Computed properties of Ba2MgS3 (P-6)

Ba2MgS3 was built from Ba2CuSe3 (P-6; itself a randomly generated crystal) by replacing Se by S, then replacing Cu by Mg.

The geometry is from PBE (VASP, 500 eV cutoff) under symmetry constraints. Values from the machine-learned potential SevenNet-0 follow a separate relaxation.

Computing times, on virtual CPUs of a shared server
Method | k-points | Work | Runs | Total CPU time
PBE (VASP) | 6×6×8 | 5 cells of 6 atoms, relaxed | 35 | 2.4 h
SevenNet-0 | n/a | 5 cells of 6 atoms, relaxed, some with phonons and elastic constants | 119 | 0.7 min
This crystal was computed as one of a series. A total includes any relaxation, mostly from another method's geometry, and further runs for band edges, spin states, other properties or references, whose cells and meshes can differ.

A machine-learned potential finds that this structure, once disturbed, distorts and gains at least 204 meV per atom. The formation energy's elemental references include the S8 molecule.

The crystal is hexagonal (P-6). Its primitive cell in extended XYZ format, in Å:
6
Lattice="7.5844 0 0 -3.7922 6.5683 0 0 0 4.5128" pbc="T T T"
Mg 0 0 2.256
S -0.822 2.233 2.256
S 2.269 4.74 2.256
S -1.447 6.163 2.256
Ba 3.792 2.189 2.256
Ba 0 4.379 0

Mg has 3 S at 2.38 Å.

Property | PBE | SevenNet-0
Band gap (eV) | 1.40 | n/a
Formation energy (eV/atom) | −1.527 | −1.632
Volume per atom (Å³) | 37.47 | 38.89
Bulk modulus (GPa) | n/a | 31
Harmonic-mean electron mass (m_e) | 0.530 | n/a

In PBE the gap is indirect; the valence edge is mainly S p; the conduction edge is mainly Ba d and Ba s.

At 0 K, SevenNet-0 finds no imaginary vibration in a supercell of 48 atoms.